Relaxed structures from a DFT study of interstitial H in amorphous In-Ga-Zn oxide (In:Ga:Zn = 3:1:1)

They can include metastable forms and reference structures, such as a clean host or a free molecule. Learned potentials proposed many of the starting structures, and made any amorphous part.

A periodic cell (Ga14HIn42O98Zn14, charge +1), relaxed in HSE06:
169
Lattice="13.0419 0 0 0 13.0419 0 0 0 13.0419" pbc="T T T"
In 4.886 0.836 0.028
O 3.038 4.197 0.101
In 7.959 12.571 0.137
O 1.602 6.754 0.181
In 6.892 9.661 0.417
O 9.945 12.185 0.414
In 5.025 4.447 0.736
O 11.352 1.443 0.818
O 4.997 6.535 0.801
In 3.236 7.851 0.817
O 9.075 9.472 0.752
O 7.548 4.441 0.896
O 11.292 4.543 0.98
In 12.839 6.038 0.965
O 5.692 2.506 1.145
O 6.287 11.617 1.056
O 1.389 2.272 1.22
H 3.996 10.029 1.248
Ga 9.446 4.863 1.321
In 1.37 11.022 1.261
In 12.496 2.921 1.698
O 3.981 0.54 1.803
O 8.121 1.017 1.794
In 6.911 6.855 1.901
Ga 7.491 2.823 1.96
Zn 2.314 3.936 1.974
O 3.505 10.356 2.04
O 9.093 6.554 2.067
In 9.986 10.75 2.074
O 6.646 8.855 2.426
Zn 2.154 1.007 2.462
O 9.307 3.379 2.499
O 0.586 4.606 2.465
In 10.12 1.216 2.568
O 12.896 10.328 2.588
In 4.929 11.889 2.558
O 4.038 4.254 2.697
O 12.777 7.117 2.784
O 3.228 7.479 2.816
O 1.439 12.389 2.798
In 4.745 2.141 3.245
O 10.885 12.359 3.208
O 8.317 11.408 3.377
O 10.369 9.232 3.488
Zn 7.515 0.257 3.631
O 11.674 2.341 3.561
O 6.655 2.797 3.628
O 6.26 5.898 3.606
Zn 9.659 7.472 3.601
In 12.368 8.855 3.819
O 5.639 0.233 3.942
Ga 0.094 5.701 3.885
In 3.685 9.156 3.886
In 12.831 12.036 3.893
O 2.867 1.931 4.001
In 4.17 5.932 4
In 7.175 9.85 4.208
O 5.142 10.6 4.271
Zn 10.363 3.763 4.372
O 9.09 0.864 4.62
O 11.542 5.319 4.684
In 6.698 4.34 5.003
O 1.549 5.775 5.055
O 2.08 9.684 5.113
In 9.801 11.921 5.157
Zn 12.399 1.975 5.383
O 8.7 4.049 5.367
O 3.801 7.554 5.36
O 9.55 7.368 5.519
Zn 5.011 12.17 5.536
O 0.386 0.254 5.584
O 4.712 4.584 5.554
O 12.803 7.949 5.595
O 11.769 11.238 5.617
O 6.751 8.467 5.693
In 2.345 1.323 5.944
O 0.941 2.875 5.972
In 1.8 7.746 6.036
O 8.466 10.537 5.959
O 3.161 12.467 5.95
O 10.916 2.703 6.349
Zn 8.71 5.776 6.251
Ga 1.195 4.581 6.427
In 11.382 6.666 6.362
In 8.994 1.881 6.51
Zn 5.053 8.477 6.507
Ga 2.62 10.83 6.5
Zn 8.482 8.7 6.6
O 4.119 2.116 6.83
O 6.259 12.801 6.78
Ga 12.849 12.059 6.899
O 7.013 2.501 6.982
O 7.019 5.589 7.129
Ga 4.18 3.958 7.177
O 4.203 10.178 7.192
O 9.372 12.901 7.229
Zn 7.73 11.72 7.345
O 12.792 5.286 7.383
Ga 5.659 1.317 7.463
O 1.091 10.871 7.511
O 10.084 5.515 7.6
O 2.495 4.469 7.69
O 1.733 7.471 8.064
In 11.225 3.772 8.164
O 4.678 7.732 8.316
O 8.357 8.102 8.43
O 12.192 12.923 8.351
In 7.366 3.976 8.466
O 11.417 7.836 8.485
O 9.296 2.845 8.625
O 1.848 1.224 8.654
O 5.218 4.155 8.675
In 6.575 6.967 8.685
Zn 1.641 3.161 8.917
O 6.904 10.897 8.925
In 13.009 6.572 9.016
O 12.725 2.797 9.219
In 4.944 9.925 9.154
In 10.283 12.584 9.18
O 5.261 1.017 9.257
O 9.98 10.55 9.34
In 9.72 6.622 9.374
Ga 3.039 7.605 9.398
Zn 1.283 10.295 9.382
Ga 0.036 0.988 9.61
Ga 11.151 9.225 9.735
In 3.315 0.249 9.788
O 7.87 5.666 9.86
O 11.376 5.352 9.951
O 2.988 9.388 9.988
O 8.525 0.303 10.062
In 8.158 9.612 10.126
O 1.636 12.015 10.16
Ga 8.771 2.085 10.282
O 6.294 8.462 10.284
In 6.536 12.509 10.314
O 7.115 2.981 10.369
O 12.805 9.53 10.406
O 4.563 11.616 10.431
In 4.852 3.24 10.487
O 2.651 3.779 10.477
O 1.156 6.969 10.569
O 11.397 0.345 10.812
O 9.822 8.285 10.8
O 3.77 6.71 10.855
O 0.812 1.178 11.36
O 3.781 1.628 11.517
O 9.559 3.121 11.571
In 2.207 5.493 11.634
In 7.82 4.536 11.74
O 7.505 10.879 11.723
In 11.262 4.335 11.773
O 5.691 4.795 11.768
In 5.542 7.203 11.842
Zn 3.48 10.42 11.814
Ga 1.208 12.486 11.857
In 0.426 8.355 12.011
O 6.62 0.602 12.06
In 1.86 2.686 12.202
O 0.277 4.336 12.302
O 9.525 5.627 12.487
Ga 11.406 0.021 12.65
O 2.706 12.001 12.813
O 11.807 7.502 12.907
O 7.352 7.578 12.901
In 9.657 7.715 12.9
O 4.68 9.131 12.861
O 1.858 9.406 13.039
O 12.895 11.944 12.953

A periodic cell (Ga14HIn42O98Zn14, charge -1), relaxed in r2SCAN:
169
Lattice="13.0419 0 0 0 13.0419 0 0 0 13.0419" pbc="T T T"
In 7.936 12.58 0.107
O 2.811 4.704 0.268
O 1.401 7.107 0.362
In 6.883 9.615 0.385
O 9.956 12.231 0.414
In 4.877 4.415 0.646
O 9.055 9.512 0.7
O 11.414 1.486 0.785
O 7.605 4.479 0.92
O 4.986 6.558 0.869
In 3.266 8.134 0.919
O 11.283 4.608 1.076
In 12.683 6.262 1.148
O 6.371 11.525 1.056
O 5.766 2.565 1.203
O 1.468 2.512 1.303
In 1.468 11.075 1.28
Ga 9.45 4.863 1.357
O 3.959 0.593 1.655
In 12.529 2.988 1.732
O 8.133 1.012 1.759
In 6.947 6.769 1.879
Ga 7.5 2.83 1.996
O 9.173 6.591 2.036
Zn 2.259 4.223 2.099
O 3.316 10.279 2.104
In 9.929 10.751 2.051
In 4.793 11.782 2.329
O 6.653 8.774 2.384
O 1.025 12.791 2.36
Zn 2.214 1.136 2.469
In 10.136 1.182 2.514
O 9.326 3.354 2.523
O 0.509 4.807 2.54
O 4.04 4.212 2.713
O 3.123 7.429 2.845
O 0.201 10.292 2.826
O 12.249 7.191 3.059
In 4.777 2.095 3.203
O 10.907 12.316 3.179
O 8.307 11.386 3.372
Zn 10.069 7.435 3.497
Zn 7.483 0.218 3.607
O 11.701 2.293 3.554
O 6.341 5.823 3.616
O 10.389 9.35 3.554
O 5.594 0.126 3.718
O 6.706 2.695 3.702
In 12.885 12.133 3.833
In 4.253 5.955 3.946
In 3.557 9.183 3.887
Ga 13.032 5.792 4.02
O 2.95 1.796 4.085
In 12.355 9.12 4.206
In 7.161 9.773 4.151
O 5.143 10.527 4.192
Zn 10.388 3.672 4.37
O 9.109 0.803 4.559
O 11.58 5.137 4.877
In 6.722 4.27 5.053
O 1.524 5.754 5.095
In 9.801 11.822 5.085
O 1.999 9.619 5.224
O 3.829 7.547 5.347
Zn 5.013 12.143 5.339
Zn 12.436 1.918 5.369
O 8.756 3.945 5.367
O 4.724 4.619 5.541
O 9.656 7.285 5.453
O 0.395 0.177 5.589
O 11.841 11.068 5.555
O 12.83 7.863 5.745
O 6.786 8.357 5.657
O 0.977 2.825 5.873
O 8.507 10.408 5.912
O 3.192 12.38 5.888
In 2.409 1.275 6.075
In 1.858 7.656 6.096
Zn 8.782 5.702 6.182
O 10.958 2.566 6.366
Ga 1.211 4.5 6.432
O 6.45 12.773 6.4
In 9.019 1.795 6.462
In 11.397 6.572 6.477
Zn 5.102 8.458 6.458
Zn 8.537 8.574 6.52
Ga 2.651 10.782 6.541
O 4.317 2.081 6.693
Ga 12.858 11.962 6.881
O 7.074 2.459 6.983
Ga 4.234 3.888 7.123
O 7.094 5.464 7.076
O 4.246 10.12 7.168
Zn 7.705 11.594 7.249
O 9.361 12.795 7.168
Ga 5.784 1.162 7.311
O 12.815 5.118 7.464
O 10.069 5.389 7.632
O 1.134 10.857 7.573
O 2.535 4.294 7.67
O 1.743 7.202 8.088
In 11.253 3.621 8.191
O 2.113 1.191 8.3
O 4.664 7.64 8.257
O 12.159 12.811 8.323
O 8.384 8.002 8.363
In 7.401 3.872 8.519
O 11.454 7.725 8.52
O 5.233 4.274 8.643
In 6.584 6.861 8.601
O 9.356 2.695 8.659
O 6.904 10.799 8.825
Zn 1.607 2.997 8.899
O 5.393 0.621 9.007
In 13.028 6.406 9.096
In 4.947 9.796 9.13
In 10.242 12.514 9.126
O 12.76 2.541 9.181
O 9.952 10.465 9.224
In 9.731 6.528 9.394
Ga 3.041 7.526 9.353
Zn 1.265 10.36 9.475
In 3.384 0.136 9.566
Ga 11.141 9.175 9.689
Ga 12.985 0.763 9.765
O 7.883 5.604 9.834
O 2.923 9.308 9.889
O 11.399 5.21 9.964
In 8.151 9.523 10.047
O 8.563 0.211 10.136
O 1.391 12.227 10.093
O 6.295 8.352 10.214
Ga 8.792 2.008 10.341
In 6.541 12.381 10.289
O 7.188 2.949 10.412
O 12.715 9.678 10.416
O 4.524 11.441 10.378
O 2.266 4.02 10.454
In 4.394 4.174 10.491
O 1 7.175 10.647
O 3.723 6.46 10.736
O 11.418 0.273 10.812
O 9.825 8.233 10.768
H 3.61 0.771 11.23
O 0.875 1.313 11.452
O 7.503 10.823 11.636
O 9.601 3.011 11.661
In 7.849 4.485 11.751
O 5.807 5.064 11.782
In 1.893 5.757 11.814
Zn 3.546 10.458 11.849
In 11.239 4.286 11.851
In 5.518 7.202 11.861
Ga 1.322 12.619 11.91
O 6.553 0.535 12.008
O 4.075 2.846 12.108
In 0.304 8.586 12.094
In 1.877 2.909 12.294
O 0.201 4.443 12.407
O 9.563 5.603 12.434
Ga 11.469 0.006 12.677
O 4.736 9.064 12.688
O 2.798 12.071 12.814
In 4.807 1.081 12.879
O 7.39 7.554 12.871
In 9.591 7.705 12.895
O 1.926 9.585 12.852
O 12.946 11.908 12.87
O 11.708 7.692 13.017

A periodic cell (Ga14HIn42O98Zn14, charge -1), relaxed in HSE06:
169
Lattice="13.0419 0 0 0 13.0419 0 0 0 13.0419" pbc="T T T"
In 7.932 12.571 0.119
O 2.815 4.69 0.245
O 1.403 7.074 0.358
In 6.908 9.611 0.39
O 9.936 12.219 0.423
In 4.868 4.433 0.64
O 9.077 9.505 0.698
O 11.399 1.469 0.812
O 7.638 4.444 0.892
O 5.006 6.55 0.867
In 3.25 8.131 0.911
O 11.287 4.608 1.062
O 6.393 11.505 1.073
O 5.758 2.596 1.199
In 12.682 6.262 1.154
O 1.446 2.509 1.285
In 1.454 11.068 1.288
Ga 9.455 4.857 1.353
O 3.978 0.593 1.613
In 12.514 2.983 1.724
O 8.138 1.019 1.765
In 6.951 6.787 1.877
Ga 7.508 2.833 1.992
O 9.16 6.573 2.042
Zn 2.248 4.213 2.074
O 3.31 10.302 2.113
In 9.91 10.748 2.065
In 4.791 11.786 2.303
Zn 2.221 1.123 2.428
O 6.701 8.78 2.386
O 1.04 12.767 2.389
In 10.135 1.182 2.537
O 9.33 3.358 2.533
O 0.498 4.8 2.533
O 4.025 4.231 2.711
O 3.166 7.452 2.832
O 0.214 10.292 2.86
O 12.26 7.182 3.059
In 4.776 2.096 3.187
O 10.898 12.312 3.186
O 8.309 11.375 3.387
O 11.699 2.299 3.549
Zn 10.051 7.426 3.505
O 10.398 9.335 3.534
Zn 7.488 0.207 3.597
O 6.339 5.835 3.6
O 5.594 0.126 3.685
O 6.688 2.717 3.683
In 12.874 12.13 3.841
In 4.263 5.963 3.939
In 3.543 9.199 3.883
Ga 13.024 5.776 4.013
O 2.964 1.775 4.057
In 12.343 9.107 4.193
In 7.143 9.782 4.158
O 5.136 10.527 4.176
Zn 10.373 3.672 4.381
O 9.106 0.798 4.576
O 11.568 5.147 4.873
In 6.724 4.29 5.021
O 1.497 5.76 5.103
In 9.797 11.827 5.097
O 2.018 9.608 5.243
O 3.81 7.541 5.333
Zn 5 12.16 5.308
Zn 12.444 1.934 5.369
O 8.729 3.952 5.372
O 4.75 4.641 5.546
O 9.651 7.277 5.465
O 0.38 0.178 5.589
O 11.822 11.088 5.562
O 12.821 7.88 5.746
O 6.772 8.386 5.663
O 0.999 2.823 5.864
O 8.507 10.418 5.911
O 3.182 12.376 5.874
In 2.43 1.276 6.056
In 1.848 7.655 6.093
Zn 8.783 5.69 6.217
O 10.951 2.579 6.362
Ga 1.217 4.497 6.433
O 6.418 12.763 6.407
In 9.028 1.787 6.483
In 11.402 6.576 6.464
Zn 5.077 8.447 6.458
Zn 8.531 8.579 6.515
Ga 2.651 10.787 6.548
O 4.345 2.084 6.653
Ga 12.847 11.975 6.885
O 7.101 2.425 7.031
Ga 4.247 3.88 7.112
O 7.093 5.465 7.11
O 4.228 10.109 7.192
Zn 7.689 11.597 7.244
O 9.357 12.797 7.179
Ga 5.783 1.157 7.324
O 12.824 5.124 7.463
O 10.099 5.404 7.634
O 1.127 10.871 7.567
O 2.549 4.284 7.653
O 1.755 7.207 8.085
In 11.262 3.629 8.187
O 2.186 1.194 8.28
O 4.689 7.638 8.271
O 12.143 12.799 8.34
O 8.389 8.011 8.37
In 7.388 3.867 8.53
O 11.456 7.735 8.523
In 6.609 6.875 8.617
O 9.376 2.717 8.66
O 5.223 4.223 8.652
O 6.905 10.801 8.841
Zn 1.625 2.974 8.889
O 5.391 0.609 9.016
O 12.767 2.524 9.149
In 13.026 6.424 9.079
In 4.948 9.803 9.139
In 10.229 12.506 9.133
Ga 3.057 7.529 9.346
O 9.951 10.468 9.258
In 9.74 6.533 9.387
Zn 1.256 10.37 9.47
In 3.39 0.142 9.59
Ga 11.139 9.173 9.701
Ga 12.949 0.765 9.787
O 7.899 5.609 9.832
O 2.924 9.304 9.891
O 11.407 5.227 9.957
O 8.564 0.231 10.125
In 8.149 9.528 10.054
O 1.379 12.241 10.09
O 6.298 8.355 10.224
Ga 8.822 2.025 10.336
In 6.545 12.382 10.293
O 7.221 2.96 10.422
O 2.267 4.017 10.449
O 12.719 9.656 10.424
O 4.527 11.439 10.38
In 4.382 4.205 10.492
O 0.984 7.152 10.648
O 3.718 6.462 10.738
O 11.397 0.271 10.828
O 9.82 8.229 10.765
H 3.589 0.759 11.26
O 0.869 1.312 11.451
O 9.632 3.032 11.646
O 7.506 10.819 11.64
In 7.861 4.494 11.744
In 11.242 4.32 11.839
O 5.812 5.073 11.775
In 1.878 5.739 11.804
In 5.522 7.206 11.868
Zn 3.539 10.45 11.857
Ga 1.299 12.613 11.908
O 6.556 0.512 12.021
O 4.071 2.851 12.079
In 0.306 8.558 12.088
In 1.873 2.903 12.279
O 0.198 4.429 12.388
O 9.566 5.618 12.431
Ga 11.448 0 12.695
O 4.722 9.046 12.7
O 2.753 12.031 12.81
In 4.844 1.136 12.872
O 7.391 7.566 12.877
In 9.599 7.707 12.887
O 1.895 9.554 12.891
O 12.929 11.919 12.883
O 11.714 7.681 13.019

A periodic cell (Ga14HIn42O98Zn14, charge -1), relaxed in r2SCAN:
169
Lattice="13.0419 0 0 0 13.0419 0 0 0 13.0419" pbc="T T T"
In 4.74 0.7 0.017
O 1.979 9.566 0.018
O 3.091 4.26 0.088
In 7.901 12.55 0.142
O 1.685 6.89 0.206
In 6.881 9.606 0.409
O 9.934 12.234 0.413
O 9.136 9.509 0.615
O 11.36 1.47 0.746
In 5.073 4.426 0.774
O 7.554 4.458 0.923
O 5.028 6.529 0.855
O 11.355 4.492 0.986
In 12.907 6.055 0.961
In 3.36 7.998 0.994
O 5.704 2.453 1.108
O 6.21 11.557 1.063
O 1.49 2.354 1.208
Ga 9.511 4.809 1.319
In 1.385 11.186 1.32
In 12.575 2.848 1.727
O 8.096 0.976 1.784
O 3.903 0.575 1.857
Ga 7.463 2.783 1.947
In 6.979 6.769 1.887
Zn 2.35 4.01 1.953
O 9.19 6.516 2.039
In 9.916 10.737 2.053
H 4.56 8.962 2.183
O 0.695 12.942 2.317
O 7.055 8.771 2.418
In 10.117 1.174 2.501
O 9.309 3.321 2.471
O 0.615 4.623 2.47
Zn 2.117 1.024 2.589
O 2.949 10.88 2.641
In 4.786 11.776 2.559
O 4.065 4.181 2.721
O 0.001 10.353 2.709
O 12.587 7.09 2.809
O 2.808 7.261 2.906
O 10.822 12.321 3.198
In 4.727 2.077 3.261
O 8.283 11.387 3.381
Zn 9.706 7.515 3.538
O 10.403 9.275 3.494
Zn 7.469 0.209 3.622
O 11.665 2.294 3.563
O 6.654 2.755 3.635
O 6.233 5.875 3.601
In 3.483 9.165 3.765
O 5.602 0.157 3.911
Ga 0.108 5.715 3.889
In 12.409 8.881 3.884
In 12.797 12.088 3.885
In 4.103 5.937 3.979
O 2.864 1.853 4.122
In 7.159 9.785 4.229
O 5.161 10.494 4.321
Zn 10.378 3.718 4.352
O 9.057 0.847 4.593
O 11.618 5.192 4.749
In 6.673 4.326 5
O 1.562 5.721 5.076
In 9.772 11.891 5.122
O 2 9.645 5.208
O 8.714 4.025 5.323
O 3.83 7.6 5.319
Zn 12.399 1.93 5.372
O 9.594 7.341 5.47
Zn 5.008 12.078 5.514
O 0.401 0.211 5.593
O 4.681 4.601 5.559
O 12.818 7.873 5.612
O 11.751 11.203 5.617
O 6.799 8.379 5.747
O 0.901 2.829 6.034
In 1.842 7.688 6.037
O 8.477 10.49 5.968
O 3.179 12.443 6.022
In 2.336 1.292 6.1
Zn 8.72 5.764 6.185
O 10.921 2.647 6.355
Ga 1.178 4.542 6.44
In 11.397 6.598 6.37
Zn 5.059 8.548 6.44
In 8.983 1.855 6.474
Ga 2.613 10.796 6.532
Zn 8.543 8.659 6.591
O 6.302 12.788 6.696
O 4.154 2.124 6.851
Ga 12.836 12.01 6.897
O 7.014 2.504 6.957
O 7.04 5.548 7.081
Ga 4.189 3.967 7.189
O 4.23 10.203 7.208
O 9.353 12.874 7.224
Zn 7.723 11.678 7.332
Ga 5.686 1.278 7.42
O 12.791 5.235 7.431
O 10.057 5.466 7.587
O 1.083 10.863 7.559
O 2.493 4.449 7.699
O 1.729 7.412 8.062
In 11.235 3.728 8.17
O 4.662 7.736 8.258
O 12.184 12.931 8.32
O 8.398 8.068 8.411
In 7.392 3.961 8.464
O 11.439 7.807 8.499
O 1.882 1.233 8.562
O 9.303 2.798 8.635
In 6.567 6.957 8.609
O 5.241 4.19 8.682
Zn 1.635 3.16 8.942
O 6.919 10.874 8.912
In 13.03 6.537 9.063
O 5.306 0.963 9.214
In 4.951 9.878 9.171
In 10.276 12.569 9.162
O 12.739 2.763 9.257
O 10.006 10.522 9.338
In 9.732 6.595 9.369
Ga 3.042 7.587 9.373
Zn 1.306 10.3 9.419
Ga 0.029 0.939 9.63
In 3.343 0.244 9.734
O 7.872 5.646 9.843
Ga 11.184 9.199 9.759
O 11.383 5.303 9.95
O 2.976 9.367 9.984
O 8.534 0.271 10.108
In 8.178 9.58 10.124
O 1.598 12.079 10.119
O 6.331 8.42 10.229
Ga 8.774 2.058 10.303
In 6.534 12.479 10.314
O 7.118 2.961 10.38
O 12.83 9.546 10.433
O 4.548 11.592 10.429
In 4.859 3.275 10.506
O 2.653 3.823 10.467
O 1.195 7.025 10.588
O 3.84 6.635 10.745
O 11.416 0.342 10.786
O 9.847 8.253 10.8
O 0.823 1.21 11.366
O 3.78 1.647 11.458
O 9.569 3.092 11.588
In 7.842 4.542 11.744
In 2.264 5.57 11.669
O 7.492 10.869 11.71
In 11.306 4.291 11.793
O 5.72 4.812 11.784
In 5.556 7.166 11.825
Zn 3.564 10.42 11.895
Ga 1.276 12.524 11.855
O 6.527 0.565 12.07
In 0.535 8.438 12.073
In 1.896 2.732 12.194
O 0.338 4.421 12.288
O 9.58 5.584 12.483
Ga 11.438 0.001 12.635
O 4.802 9.057 12.674
O 12.916 11.87 12.829
O 2.851 12.156 12.768
O 7.408 7.511 12.865
O 11.871 7.519 12.889
In 9.706 7.682 12.91

A periodic cell (Ga14HIn42O98Zn14, charge -1), relaxed in HSE06:
169
Lattice="13.0419 0 0 0 13.0419 0 0 0 13.0419" pbc="T T T"
In 4.789 0.782 0.01
O 3.103 4.226 0.072
In 7.926 12.589 0.089
O 1.654 6.878 0.238
In 6.734 9.67 0.213
O 9.893 12.142 0.412
O 11.322 1.399 0.797
O 7.596 4.306 0.811
In 5.085 4.51 0.812
O 5.01 6.598 0.783
In 3.335 8.109 0.844
O 8.874 9.461 0.775
In 12.871 6.013 0.934
O 11.294 4.482 0.957
O 6.275 11.626 1
O 5.635 2.483 1.142
O 1.422 2.313 1.154
Ga 9.436 4.835 1.289
In 1.476 11.095 1.323
In 12.51 2.846 1.678
O 3.934 0.457 1.809
O 8.11 0.97 1.789
H 5.97 8.949 1.786
Ga 7.479 2.766 1.925
Zn 2.322 3.954 1.912
O 9.153 6.554 1.933
In 6.894 7.089 1.929
In 9.721 10.733 2.125
O 3.337 10.36 2.164
O 0.582 4.547 2.441
O 0.87 12.759 2.413
Zn 2.143 1.024 2.459
O 9.301 3.352 2.5
In 4.889 11.704 2.49
In 10.108 1.167 2.554
O 4.008 4.21 2.705
O 12.812 7.035 2.776
O 3.22 7.476 2.792
O 0.39 10.255 2.95
In 4.738 2.054 3.193
O 10.809 12.28 3.199
O 6.191 5.768 3.412
O 10.518 9.262 3.353
O 11.659 2.292 3.539
O 7.634 8.259 3.459
O 8.21 11.378 3.539
O 6.654 2.705 3.616
Zn 9.44 7.666 3.562
Zn 7.46 0.238 3.659
In 12.419 8.766 3.784
O 5.575 0.107 3.857
Ga 0.107 5.622 3.871
In 3.451 9.2 3.881
In 12.782 12.008 3.899
O 2.874 1.876 3.999
In 4.145 5.931 3.953
Zn 10.34 3.744 4.298
O 5.15 10.434 4.322
O 9.064 0.873 4.614
In 7.142 9.804 4.606
O 11.614 5.181 4.736
In 6.698 4.34 4.901
O 1.564 5.715 5.045
In 9.768 11.951 5.173
O 8.694 4.048 5.318
O 3.774 7.544 5.336
O 2.042 9.628 5.321
Zn 12.375 1.955 5.356
O 4.733 4.597 5.527
O 9.628 7.367 5.543
Zn 4.964 12.114 5.482
O 0.379 0.23 5.565
O 12.806 7.872 5.593
O 11.71 11.277 5.661
O 3.105 12.421 5.848
In 2.335 1.298 5.937
O 0.924 2.836 5.939
In 1.784 7.657 6.078
O 8.559 10.501 6.074
Zn 8.748 5.759 6.218
O 10.913 2.659 6.365
Ga 1.179 4.532 6.417
In 11.411 6.583 6.359
O 6.721 8.546 6.406
In 8.978 1.891 6.509
Zn 4.836 8.582 6.529
Ga 2.57 10.858 6.598
O 6.311 12.793 6.615
Zn 8.731 8.689 6.699
O 4.141 2.071 6.756
Ga 12.804 12.091 6.91
O 7.011 2.5 6.984
Ga 4.191 3.912 7.121
O 7.032 5.582 7.055
O 4.18 10.307 7.277
O 9.34 12.915 7.251
Ga 5.682 1.269 7.393
O 12.809 5.233 7.415
Zn 7.713 11.725 7.378
O 2.505 4.402 7.644
O 10.089 5.485 7.612
O 1.04 10.944 7.587
O 1.702 7.383 8.089
In 11.217 3.734 8.174
O 4.592 7.758 8.323
O 12.156 12.988 8.342
In 6.628 7.183 8.361
In 7.324 4.021 8.459
O 11.439 7.804 8.547
O 8.537 8.102 8.502
O 1.864 1.23 8.635
O 9.271 2.844 8.61
O 5.187 4.087 8.642
Zn 1.64 3.164 8.925
O 6.902 10.908 8.929
In 13.004 6.522 9.068
O 5.274 0.882 9.151
O 12.732 2.78 9.236
In 4.938 9.898 9.205
In 10.273 12.581 9.2
O 10.003 10.542 9.349
In 9.727 6.576 9.439
Ga 3.009 7.603 9.405
Zn 1.238 10.327 9.445
Ga 0.046 0.968 9.632
In 3.324 0.247 9.774
O 7.843 5.674 9.805
Ga 11.148 9.193 9.784
O 11.387 5.299 9.955
O 2.926 9.396 9.958
O 8.519 0.3 10.091
In 8.183 9.598 10.113
O 6.334 8.448 10.172
O 1.589 12.079 10.171
Ga 8.733 2.091 10.256
In 6.513 12.51 10.293
O 7.08 2.986 10.355
O 4.534 11.609 10.447
In 4.804 3.358 10.523
O 2.618 3.85 10.473
O 12.784 9.559 10.46
O 1.129 7.001 10.619
O 11.407 0.292 10.83
O 3.777 6.647 10.781
O 9.839 8.287 10.872
O 0.79 1.217 11.384
O 3.791 1.667 11.451
O 9.566 3.091 11.533
In 7.833 4.549 11.693
In 2.232 5.578 11.71
In 5.557 7.137 11.743
O 7.487 10.899 11.659
In 11.258 4.31 11.786
O 5.702 4.826 11.789
Zn 3.434 10.457 11.805
Ga 1.19 12.522 11.892
O 6.547 0.6 12.045
In 0.426 8.397 12.07
In 1.874 2.738 12.166
O 0.299 4.418 12.307
O 9.552 5.604 12.414
O 4.684 9.07 12.534
Ga 11.396 12.983 12.669
O 7.353 7.539 12.827
O 2.753 12.122 12.788
O 12.879 11.855 12.907
O 11.805 7.528 12.966
In 9.62 7.688 12.977
O 1.873 9.536 12.976
